Relaxed structures from a DFT study of interstitial H near the interface of amorphous Al2O3 on amorphous InGa3Zn2O8

They can include metastable forms and reference structures, such as a clean host or a free molecule. Learned potentials proposed many of the starting structures, and made any amorphous part.

A periodic cell (Al52Ga30HIn10O158Zn20, charge -1), relaxed in r2SCAN:
271
Lattice="11 0 0 0 11 0 0 0 25.3497" pbc="T T T"
Ga 8.401 3.915 0.22
O 7.94 9.403 0.23
O 0.312 9.905 0.3
In 2.521 3.934 0.428
Zn 7.674 0.384 0.741
Zn 3.624 0.751 0.692
O 5.622 7.216 0.734
O 1.647 7.57 0.916
Ga 5.582 5.22 0.983
Ga 3.539 7.334 0.966
Ga 9.619 9.098 0.972
O 3.735 5.476 1.101
O 8.992 5.472 1.113
O 5.787 3.208 1.206
In 0.048 6.17 1.236
O 9.011 2.806 1.571
O 3.339 10.042 1.568
O 2.979 2.312 1.658
Zn 10.955 2.834 1.704
O 0.366 0.941 1.781
Zn 1.474 10.201 1.964
O 6.297 0.357 2.128
O 9.015 10.584 2.125
O 0.871 4.423 2.262
O 9.934 7.786 2.305
Ga 6.059 2.091 2.611
O 6.038 5.511 2.796
Zn 8.361 6.407 2.757
O 3.966 7.819 2.754
O 7.296 8.02 3.021
Ga 10.236 0.374 3.277
Zn 8.773 3.638 3.285
Ga 5.673 7.29 3.326
Ga 3.875 9.783 3.34
Ga 2.854 2.024 3.454
In 7.306 10.036 3.462
O 0.39 9.848 3.609
O 1.013 6.709 3.717
O 2.786 0.267 3.889
O 4.666 2.503 3.858
O 7.31 2.461 3.9
Zn 4.823 4.561 3.925
Ga 10.785 8.065 3.94
Ga 1.313 4.798 4.035
O 10.011 1.973 4.244
O 8.755 5.244 4.269
Zn 2.827 7.126 4.317
O 5.425 9.769 4.326
O 1.784 2.943 4.57
O 3.138 5.216 4.639
O 8.775 10.737 4.845
O 2.998 8.909 4.996
O 5.218 7.223 5.138
Zn 1.663 10.332 5.132
Ga 8.311 1.563 5.214
Ga 5.477 2.426 5.586
O 5.912 4.234 5.613
O 10.103 7.996 5.614
O 0.543 4.742 5.765
Zn 10.683 2.974 5.885
Ga 4.678 8.868 5.941
O 6.661 1.099 6.052
In 7.836 5.015 6.183
Zn 4.839 5.865 6.399
O 8.735 2.902 6.495
In 2.444 3.887 6.537
Zn 10.783 6.337 6.612
O 4.011 2.4 6.717
In 9.157 9.571 6.655
O 0.631 10.297 6.706
O 4.582 10.458 6.964
O 7.106 9.135 7.126
O 0.934 2.51 7.426
Ga 6.376 10.805 7.403
O 9.223 5.74 7.484
O 1.368 7.052 7.499
O 6.362 5.984 7.623
Zn 1.522 0.664 7.709
O 3.684 5.09 7.733
O 4.268 8.041 7.725
Ga 0.895 8.755 7.803
O 8.784 0.248 8.033
Ga 4.427 1.903 8.437
In 8.027 2.253 8.483
O 10.139 8.907 8.492
Ga 3.892 9.773 8.629
O 6.123 1.184 8.678
Zn 2.955 6.728 8.68
In 6.231 7.808 8.736
O 3.133 0.703 8.872
Ga 5.469 4.819 8.936
O 2.098 9.415 8.982
Ga 0.367 2.744 9.216
O 7.141 4.018 9.186
Zn 8.796 5.161 9.256
O 9.648 3.236 9.527
O 5.529 9.7 9.582
O 0.247 0.86 9.677
O 4.507 3.276 9.653
Ga 9.582 10.903 9.729
O 1.643 3.954 9.797
O 4.88 6.311 9.914
Ga 9.545 7.901 9.922
O 7.83 7.259 9.959
O 10.176 6.246 10.331
Zn 1.893 10.996 10.33
O 8.206 0.986 10.543
Zn 6.3 0.243 10.55
O 2.307 6.917 10.715
Ga 3.094 3.328 10.809
O 9.789 9.467 10.999
In 0.841 5.417 11.152
O 3.004 9.845 11.375
O 2.44 1.756 11.533
In 9.11 2.592 11.619
Zn 7.753 6.291 11.715
Ga 4.302 6.421 11.682
Ga 2.202 8.347 11.95
O 5.31 1.052 12.041
O 10.996 3.509 11.96
O 3.492 4.678 12.028
O 8.232 4.476 12.171
O 5.992 6.917 12.364
Zn 3.643 0.243 12.525
O 10.257 1.107 12.837
Ga 1.039 1.584 12.781
Ga 9.811 9.081 12.83
O 3.466 7.49 13.038
O 8.455 7.814 12.974
O 0.616 8.33 13.013
O 0.64 5.629 13.284
Ga 6.166 1.883 13.391
O 1.922 0.099 13.517
Ga 6.679 8.236 13.487
O 8.007 2.13 13.646
O 5.974 3.694 13.681
Al 0.036 4.047 13.66
Zn 4.101 4.166 13.741
Al 7.819 4.081 13.837
O 6.543 10.03 13.767
O 1.249 2.848 14.09
Al 0.711 7.045 14.268
O 9.693 10.018 14.415
Ga 9.429 0.946 14.57
O 9.551 4.041 14.61
O 7.492 5.59 14.804
Al 3.728 7.5 14.844
O 4.193 5.7 15.035
O 5.504 1.365 15.109
O 5.764 7.608 15.082
O 3.336 9.31 15.105
Al 1.977 10.483 15.133
O 2.075 6.783 15.302
O 10.337 7.275 15.317
Al 6.467 10.849 15.292
O 3.286 3.419 15.492
Al 5.871 5.778 15.613
Al 8.782 6.485 15.711
Al 1.447 2.497 15.848
O 8.065 0.359 15.905
O 10.534 1.888 15.923
Al 2.552 5.11 15.876
Al 9.948 8.992 15.896
O 2.295 0.946 16.059
O 8.283 8.206 16.092
O 0.66 9.666 16.057
Al 4.792 2.695 16.153
O 0.855 4.267 16.161
Al 9.873 3.577 16.395
O 5.831 4.117 16.485
O 5.74 9.817 16.503
Al 6.593 8.216 16.697
Al 4.069 9.386 16.724
O 8.146 2.874 16.946
O 9.028 5.189 16.939
O 4.088 7.67 17
O 6.705 6.373 17.171
Al 7.357 4.416 17.354
Al 8.047 1.212 17.458
O 2.701 5.298 17.617
O 4.364 1.946 17.658
O 2.932 10.196 17.683
O 1.601 2.518 17.822
Al 1.165 9.624 17.789
Al 2.737 1.024 17.929
Al 2.921 6.975 18.116
O 10.355 3.457 18.234
Al 1.238 4.339 18.218
O 1.468 7.956 18.236
O 10.257 9.111 18.166
O 6.607 0.634 18.308
O 6.902 8.552 18.425
O 9.398 0.794 18.528
O 0.945 0.201 18.614
Al 10.977 1.797 18.566
O 0.193 5.739 18.587
Al 9.538 5.062 18.948
Al 7.323 6.847 18.892
Al 10.817 7.441 18.958
O 7.564 4.793 19.078
O 9.06 6.871 19.083
Al 5.2 1.579 19.205
Al 6.447 10.095 19.312
Al 9.484 10.213 19.384
O 3.479 0.942 19.681
O 3.552 6.785 19.738
O 4.827 9.365 19.662
O 1.954 4.239 20.02
O 6.033 2.931 20.119
O 6.069 6.493 20.105
O 0.519 1.886 20.284
O 7.968 9.954 20.258
Al 1.029 0.144 20.497
Al 6.224 4.725 20.517
O 5.806 0.476 20.601
Al 4.92 7.811 20.56
O 2.165 9.749 20.597
O 9.843 4.724 20.676
O 0.239 7.513 20.686
Al 3.849 10.474 20.68
Al 2.997 5.481 20.777
O 10.468 10.34 20.807
Al 1.39 3.046 21.21
O 4.442 4.622 21.374
Al 6.658 1.829 21.457
Al 0.105 5.83 21.535
Al 1.79 8.144 21.537
O 3.638 8.193 21.826
O 6.135 8.566 21.846
O 8.33 2.37 21.935
O 1.869 6.247 21.893
Al 7.598 9.539 21.947
O 7.247 4.903 22.037
Al 8.933 4.232 22.136
O 2.763 2.439 22.235
O 1.084 0.371 22.299
O 0.498 3.984 22.37
O 4.015 10.916 22.502
Al 4.202 3.398 22.643
Al 10.666 10.165 22.604
O 9.127 9.037 22.721
O 7.196 0.145 22.813
O 5.694 2.452 22.819
O 9.837 6.032 22.778
Al 2.563 0.821 23.043
O 0.883 8.811 23.049
Al 4.66 8.106 23.227
Al 8.542 1.417 23.446
O 5.081 6.457 23.449
Al 6.638 5.788 23.465
Al 5.503 10.937 23.544
Al 9.305 7.468 23.576
O 10.006 0.466 23.871
O 9.319 3.719 23.905
Al 0.089 3.924 24.046
O 7.64 7.126 24.081
O 5.589 9.295 24.235
O 4.107 3.536 24.395
O 3.228 8.383 24.572
O 2.162 0.541 24.703
O 7.577 1.934 24.845
Al 5.768 2.666 24.768
O 6.704 4.577 24.816
Al 1.051 8.43 24.797
O 5.14 0.966 24.896
O 0.966 5.127 24.948
O 10.326 7.727 24.993
H 3.44 9.249 24.967
O 0.527 2.557 25.066
Al 0.429 0.749 25.201
Al 6.708 8.245 25.152

A periodic cell (Al52Ga30HIn10O158Zn20, charge +1), relaxed in HSE06:
271
Lattice="11 0 0 0 11 0 0 0 25.3497" pbc="T T T"
Ga 8.379 3.857 0.221
O 7.896 9.348 0.225
O 0.313 9.911 0.312
In 2.507 3.927 0.365
Zn 3.624 0.974 0.548
Zn 7.537 0.282 0.682
H 3.581 9.579 0.802
O 5.888 7.136 0.937
Ga 5.598 5.203 0.956
Ga 3.189 7.189 1.036
Ga 9.596 9.071 0.957
O 3.725 5.446 1.102
O 5.768 3.139 1.194
O 8.891 5.431 1.17
In 10.881 6.136 1.197
O 1.4 7.597 1.152
O 3.361 10.197 1.519
O 8.995 2.805 1.615
O 2.918 2.369 1.673
Zn 10.941 2.868 1.679
O 0.307 0.965 1.759
Zn 1.406 10.279 1.961
O 8.958 10.534 2.138
O 6.275 0.32 2.169
O 0.737 4.482 2.341
O 9.851 7.764 2.345
Ga 6.05 2.06 2.617
O 3.9 7.906 2.644
O 5.967 5.419 2.811
Zn 8.314 6.403 2.827
Ga 5.621 7.245 3.086
Ga 10.174 0.391 3.214
Zn 8.695 3.636 3.294
O 7.259 7.97 3.279
Ga 3.855 9.772 3.383
Ga 2.825 2.026 3.456
In 7.281 9.992 3.476
O 0.316 9.866 3.596
O 2.672 0.224 3.71
O 4.639 2.45 3.875
O 7.259 2.427 3.948
O 1.022 6.749 3.922
Ga 10.757 8.073 3.935
Zn 4.782 4.525 3.958
Ga 1.26 4.825 4.073
O 9.975 1.899 4.285
O 8.705 5.201 4.324
Zn 2.874 7.117 4.39
O 5.388 9.838 4.355
O 1.751 2.899 4.594
O 3.093 5.148 4.654
O 8.672 10.702 4.904
O 4.992 7.219 4.992
O 2.965 8.967 4.973
Zn 1.587 10.331 5.08
Ga 8.289 1.53 5.24
Ga 5.482 2.419 5.586
O 5.898 4.225 5.645
O 10.075 8.039 5.618
O 0.538 4.701 5.809
Zn 10.684 2.937 5.899
Ga 4.645 8.874 5.918
O 6.652 1.13 6.138
In 7.808 4.97 6.224
Zn 4.829 5.92 6.371
O 8.747 2.856 6.52
In 2.448 3.869 6.519
Zn 10.765 6.35 6.58
O 4.023 2.414 6.73
In 9.108 9.558 6.679
O 0.634 10.328 6.693
O 4.544 10.459 6.953
O 7.081 9.159 7.156
Ga 6.312 10.801 7.435
O 0.956 2.508 7.463
O 9.211 5.722 7.459
O 1.357 7.084 7.451
O 6.325 6.039 7.597
O 3.665 5.107 7.701
O 4.252 8.05 7.71
Zn 1.496 0.642 7.779
Ga 0.876 8.773 7.773
O 8.824 0.236 8.079
Ga 4.432 1.926 8.451
In 8.033 2.221 8.497
O 10.127 8.863 8.453
Ga 3.864 9.784 8.614
O 6.118 1.19 8.708
Zn 2.895 6.717 8.684
In 6.196 7.823 8.749
O 3.151 0.725 8.88
Ga 5.432 4.846 8.893
O 2.065 9.489 8.93
O 7.114 4.018 9.011
Ga 0.368 2.763 9.24
Zn 8.789 5.141 9.23
O 9.639 3.223 9.531
O 5.517 9.73 9.539
O 4.479 3.316 9.633
O 0.266 0.878 9.681
O 1.619 3.976 9.837
Ga 9.602 10.943 9.775
O 4.868 6.318 9.926
O 7.797 7.313 9.945
Ga 9.513 7.923 9.908
Zn 1.943 0.05 10.369
O 10.085 6.252 10.351
Zn 6.294 0.257 10.567
O 8.225 1.015 10.555
O 2.148 6.926 10.633
Ga 3.089 3.363 10.83
O 9.805 9.484 10.978
In 0.757 5.435 11.169
O 3.002 9.816 11.356
O 2.447 1.774 11.528
In 9.144 2.591 11.675
Zn 7.849 6.321 11.738
Ga 4.446 6.376 11.738
Ga 2.22 8.293 11.908
O 10.985 3.548 11.981
O 3.581 4.677 12.035
O 5.337 1.031 12.069
O 8.225 4.463 12.152
O 6.085 6.925 12.387
Zn 3.699 0.162 12.551
O 10.319 1.108 12.837
Ga 1.101 1.57 12.833
Ga 9.869 9.101 12.84
O 8.507 7.854 12.947
O 3.513 7.463 12.978
O 0.646 8.324 12.991
O 0.634 5.648 13.28
Ga 6.204 1.87 13.417
O 1.994 0.093 13.531
Ga 6.751 8.245 13.536
O 8.048 2.116 13.617
O 6.013 3.678 13.684
Al 0.069 4.059 13.697
Al 7.841 4.096 13.839
Zn 4.141 4.162 13.777
O 6.579 10.038 13.782
O 1.307 2.872 14.083
Al 0.724 7.056 14.276
O 9.738 10.028 14.425
Ga 9.469 0.95 14.587
O 9.565 4.035 14.609
O 7.527 5.61 14.802
Al 3.765 7.496 14.816
O 4.239 5.713 15.034
O 5.542 1.365 15.119
O 5.8 7.618 15.091
O 3.395 9.299 15.084
Al 2.039 10.482 15.157
O 2.118 6.784 15.262
O 10.356 7.284 15.326
Al 6.507 10.848 15.315
O 3.331 3.439 15.507
Al 5.911 5.797 15.635
Al 8.798 6.498 15.749
O 8.099 0.38 15.909
O 10.572 1.909 15.896
Al 1.488 2.522 15.856
Al 2.592 5.134 15.9
Al 9.988 8.998 15.929
O 2.329 0.967 16.05
O 0.713 9.658 16.04
O 0.898 4.285 16.14
O 8.309 8.226 16.09
Al 4.835 2.707 16.168
Al 9.891 3.574 16.406
O 5.874 4.131 16.487
O 5.781 9.814 16.517
Al 6.633 8.223 16.732
Al 4.115 9.364 16.717
O 9.06 5.186 16.946
O 8.177 2.877 16.964
O 4.125 7.66 17.019
O 6.76 6.385 17.177
Al 7.394 4.422 17.369
Al 8.075 1.216 17.475
O 2.724 5.326 17.64
O 2.968 10.2 17.638
O 4.403 1.949 17.659
O 1.639 2.528 17.816
Al 1.21 9.619 17.77
Al 2.777 1.026 17.917
O 10.287 9.111 18.114
O 10.402 3.462 18.231
Al 1.267 4.351 18.231
Al 2.973 6.996 18.172
O 1.503 7.964 18.247
O 6.642 0.632 18.334
O 9.461 0.806 18.496
O 6.936 8.552 18.457
O 0.996 0.191 18.607
Al 0.029 1.801 18.564
O 0.216 5.741 18.596
Al 7.348 6.851 18.929
Al 9.566 5.069 18.96
Al 10.855 7.442 18.964
O 7.592 4.8 19.09
O 9.091 6.876 19.097
Al 5.234 1.571 19.203
Al 9.553 10.233 19.347
Al 6.485 10.084 19.363
O 3.514 0.934 19.666
O 4.856 9.36 19.712
O 3.559 6.834 19.812
O 1.976 4.255 20.037
O 6.031 2.947 20.126
O 6.071 6.478 20.117
O 8.05 10.042 20.235
O 0.571 1.869 20.277
Al 1.086 0.123 20.484
Al 6.241 4.73 20.52
O 5.83 0.495 20.629
O 2.233 9.733 20.634
O 9.864 4.712 20.688
O 0.294 7.497 20.689
Al 5.002 7.842 20.692
Al 3.896 10.494 20.683
Al 3.021 5.495 20.804
O 10.539 10.297 20.774
Al 1.413 3.043 21.205
O 4.46 4.646 21.432
Al 6.656 1.865 21.459
Al 0.142 5.821 21.526
Al 1.839 8.125 21.557
O 6.309 8.578 21.743
O 1.892 6.23 21.936
Al 7.699 9.55 21.901
O 8.331 2.345 21.969
O 7.259 4.893 22.044
O 3.688 8.144 21.968
Al 8.948 4.225 22.146
O 2.784 2.424 22.219
O 1.099 0.358 22.29
O 0.522 3.963 22.379
O 4.029 10.913 22.503
Al 4.212 3.379 22.646
Al 10.723 10.132 22.579
O 9.197 9.035 22.706
O 5.723 2.484 22.836
O 9.9 6.021 22.787
O 7.215 0.066 22.877
Al 2.575 0.808 23.017
O 0.914 8.796 23.075
Al 8.52 1.334 23.438
Al 6.646 5.756 23.47
Al 9.335 7.463 23.539
Al 5.5 10.764 23.525
Al 4.304 7.936 23.571
O 5.093 6.415 23.685
O 10.025 0.457 23.861
O 9.318 3.774 23.931
Al 0.077 3.961 24.036
O 7.677 7.081 24.035
O 5.465 9.145 24.273
O 4.083 3.437 24.413
O 2.146 0.601 24.687
Al 5.811 2.612 24.736
O 6.694 4.52 24.82
O 2.999 8.155 24.776
Al 1.089 8.411 24.837
O 5.226 0.873 24.873
O 7.615 1.907 24.86
O 0.959 5.142 24.986
O 10.305 7.727 25.001
O 0.517 2.594 25.075
Al 6.705 8.144 25.1
Al 0.399 0.767 25.15

A periodic cell (Al52Ga30HIn10O158Zn20, net moment 1 μB), relaxed in HSE06:
271
Lattice="11 0 0 0 11 0 0 0 25.3497" pbc="T T T"
Ga 8.365 3.939 0.215
O 7.88 9.366 0.195
O 0.275 9.894 0.267
In 2.522 3.889 0.391
Zn 7.551 0.309 0.704
Zn 3.574 0.692 0.664
O 5.606 7.16 0.676
Ga 5.534 5.222 0.945
Ga 9.584 9.078 0.915
Ga 3.429 7.314 0.973
O 3.675 5.451 1.117
O 8.935 5.492 1.139
O 5.778 3.191 1.19
In 10.966 6.186 1.228
O 1.506 7.71 1.165
H 5.478 9.494 1.35
O 8.972 2.859 1.593
Zn 10.924 2.877 1.649
O 0.324 0.99 1.724
O 2.955 2.306 1.672
O 3.258 10.144 1.757
Zn 1.424 9.677 1.884
O 8.974 10.529 2.138
O 6.311 0.393 2.209
O 0.715 4.484 2.345
O 9.87 7.796 2.318
Ga 6.051 2.132 2.623
O 3.916 7.809 2.738
O 5.976 5.519 2.781
Zn 8.292 6.405 2.768
Ga 10.277 0.385 3.128
O 7.242 7.994 3.108
Zn 8.704 3.67 3.282
Ga 5.599 7.298 3.314
Ga 2.821 2.03 3.458
Ga 3.834 9.894 3.465
In 7.279 10.003 3.47
O 0.364 9.842 3.587
O 4.646 2.559 3.856
Zn 4.763 4.596 3.915
O 0.937 6.738 3.889
O 7.276 2.478 3.954
Ga 10.695 8.084 3.958
Ga 1.244 4.828 4.076
O 2.862 0.373 4.152
O 9.992 1.838 4.276
O 8.692 5.24 4.307
Zn 2.792 7.142 4.289
O 5.409 9.75 4.381
O 1.747 2.965 4.572
O 3.085 5.217 4.666
O 2.944 8.925 5.006
O 8.611 10.676 4.95
O 5.114 7.216 5.139
Zn 1.584 10.345 5.115
Ga 8.292 1.519 5.212
Ga 5.469 2.466 5.563
O 5.891 4.272 5.627
O 10.015 8.027 5.631
O 0.508 4.702 5.819
Zn 10.69 2.911 5.868
Ga 4.598 8.846 5.962
O 6.625 1.157 6.106
In 7.798 4.975 6.207
Zn 4.792 5.873 6.427
O 8.745 2.848 6.504
In 2.427 3.872 6.514
Zn 10.734 6.342 6.587
O 4.035 2.453 6.735
In 9.104 9.578 6.709
O 0.57 10.301 6.701
O 4.526 10.437 6.979
O 7.083 9.18 7.229
Ga 6.293 10.821 7.374
O 0.951 2.48 7.451
O 9.176 5.719 7.469
O 1.315 7.07 7.476
O 3.607 5.094 7.737
O 6.299 6.016 7.66
Zn 1.486 0.606 7.773
O 4.212 8.043 7.773
Ga 0.846 8.759 7.786
O 8.857 0.26 8.099
Ga 4.431 1.927 8.444
In 8.039 2.216 8.496
O 10.104 8.843 8.474
O 6.115 1.171 8.692
Zn 2.855 6.698 8.708
Ga 3.855 9.781 8.655
In 6.168 7.829 8.778
O 3.145 0.735 8.876
O 2.034 9.523 8.912
Ga 5.443 4.836 8.951
O 7.117 3.992 9.062
Ga 0.367 2.745 9.222
Zn 8.774 5.129 9.241
O 9.649 3.223 9.543
O 4.479 3.303 9.65
O 5.471 9.707 9.619
O 0.257 0.878 9.704
Ga 9.591 10.953 9.806
O 1.596 3.958 9.861
Ga 9.489 7.917 9.927
O 4.855 6.3 9.97
O 7.77 7.324 9.976
Zn 1.933 0.049 10.364
O 10.047 6.24 10.382
Zn 6.288 0.25 10.56
O 8.214 1.025 10.572
O 2.089 6.91 10.638
Ga 3.076 3.352 10.835
O 9.787 9.482 10.994
In 0.713 5.402 11.207
O 2.982 9.794 11.341
O 2.447 1.748 11.515
In 9.159 2.605 11.691
Zn 7.846 6.315 11.747
Ga 4.445 6.361 11.773
Ga 2.199 8.275 11.903
O 3.574 4.66 12.048
O 5.33 1.016 12.075
O 10.979 3.553 12.074
O 8.188 4.452 12.147
O 6.082 6.908 12.421
Zn 3.689 0.141 12.536
O 10.305 1.064 12.819
Ga 1.083 1.532 12.803
Ga 9.861 9.105 12.851
O 3.501 7.463 12.983
O 8.506 7.847 12.968
O 0.632 8.326 12.998
O 0.665 5.649 13.307
Ga 6.203 1.85 13.421
O 1.986 0.057 13.519
O 8.045 2.1 13.621
Ga 6.75 8.239 13.551
O 6.006 3.657 13.701
Al 0.15 4.063 13.84
Zn 4.133 4.132 13.781
Al 7.834 4.089 13.838
O 6.575 10.031 13.796
O 1.374 2.798 14.043
Al 0.723 7.067 14.286
O 9.725 10.024 14.44
Ga 9.459 0.944 14.579
O 9.541 4.025 14.6
O 7.513 5.605 14.802
Al 3.763 7.502 14.826
O 4.223 5.707 15.023
O 5.537 1.355 15.129
O 5.792 7.612 15.103
O 3.41 9.303 15.097
Al 2.047 10.476 15.154
O 2.115 6.814 15.278
O 10.352 7.287 15.335
Al 6.499 10.838 15.33
O 3.328 3.435 15.518
Al 5.896 5.792 15.633
Al 8.792 6.496 15.737
Al 1.512 2.518 15.819
O 8.09 0.378 15.914
O 10.572 1.912 15.876
O 0.856 4.298 15.886
Al 2.559 5.135 15.861
Al 9.985 8.999 15.941
O 2.334 0.961 16.049
O 0.715 9.658 16.036
O 8.303 8.22 16.096
Al 4.833 2.702 16.172
Al 9.867 3.571 16.381
O 5.864 4.13 16.491
O 5.78 9.799 16.531
Al 6.635 8.214 16.746
Al 4.114 9.353 16.743
O 9.055 5.188 16.936
O 8.169 2.879 16.961
O 4.105 7.642 17.014
O 6.752 6.375 17.179
Al 7.388 4.428 17.363
Al 8.055 1.217 17.477
O 2.655 5.305 17.606
O 2.956 10.202 17.635
O 4.401 1.948 17.665
O 1.638 2.576 17.768
Al 1.208 9.63 17.767
Al 2.774 1.032 17.91
Al 2.937 6.976 18.145
O 10.28 9.129 18.103
O 10.422 3.484 18.193
O 1.484 7.966 18.233
O 6.633 0.619 18.334
Al 1.276 4.345 18.332
O 9.464 0.831 18.474
Al 0.025 1.816 18.524
O 6.932 8.534 18.474
O 0.992 0.223 18.575
O 0.214 5.744 18.591
Al 9.559 5.072 18.949
Al 7.342 6.834 18.936
Al 10.842 7.449 18.954
O 7.604 4.788 19.084
O 9.088 6.875 19.081
Al 5.233 1.554 19.21
Al 9.559 10.266 19.334
Al 6.471 10.06 19.395
O 4.805 9.362 19.63
O 3.492 0.939 19.663
O 3.551 6.8 19.77
O 6.059 2.911 20.13
O 1.971 4.255 20.063
O 6.049 6.439 20.089
O 0.572 1.908 20.239
O 8.066 10.1 20.214
Al 1.083 0.162 20.467
Al 6.235 4.7 20.523
O 5.807 0.464 20.621
Al 4.997 7.839 20.617
O 2.192 9.75 20.585
O 9.875 4.708 20.673
O 0.277 7.506 20.673
Al 3.87 10.473 20.666
Al 3.032 5.498 20.814
O 10.538 10.334 20.763
Al 1.396 3.043 21.237
O 4.454 4.592 21.378
Al 6.666 1.817 21.477
Al 0.133 5.836 21.526
Al 1.818 8.156 21.522
O 6.347 8.613 21.56
O 1.89 6.258 21.917
O 3.682 8.211 21.868
Al 7.706 9.583 21.874
O 8.339 2.351 21.972
O 7.271 4.881 22.028
Al 8.958 4.223 22.14
O 2.769 2.451 22.247
O 1.095 0.41 22.263
O 0.504 3.99 22.389
O 4.001 10.937 22.473
Al 4.22 3.382 22.649
Al 10.718 10.182 22.578
O 9.189 9.062 22.703
O 7.196 0.106 22.836
O 5.707 2.444 22.839
O 9.868 6.041 22.76
Al 2.566 0.824 23.031
O 0.907 8.835 23.027
Al 6.649 5.774 23.436
O 5.078 6.396 23.392
Al 8.525 1.363 23.456
Al 9.322 7.481 23.536
Al 4.291 7.914 23.467
Al 5.464 10.816 23.506
O 10.028 0.479 23.863
O 9.322 3.778 23.936
O 7.651 7.121 24.022
Al 0.086 3.971 24.059
O 5.469 9.146 24.107
O 4.107 3.478 24.408
O 2.965 8.024 24.628
O 2.147 0.555 24.683
Al 5.767 2.588 24.759
O 6.693 4.583 24.816
Al 1.127 8.391 24.767
O 5.168 0.859 24.898
O 7.581 1.905 24.86
O 0.966 5.15 25.008
O 10.342 7.704 24.975
O 0.561 2.596 25.06
Al 6.648 8.203 25.055
Al 0.436 0.752 25.211
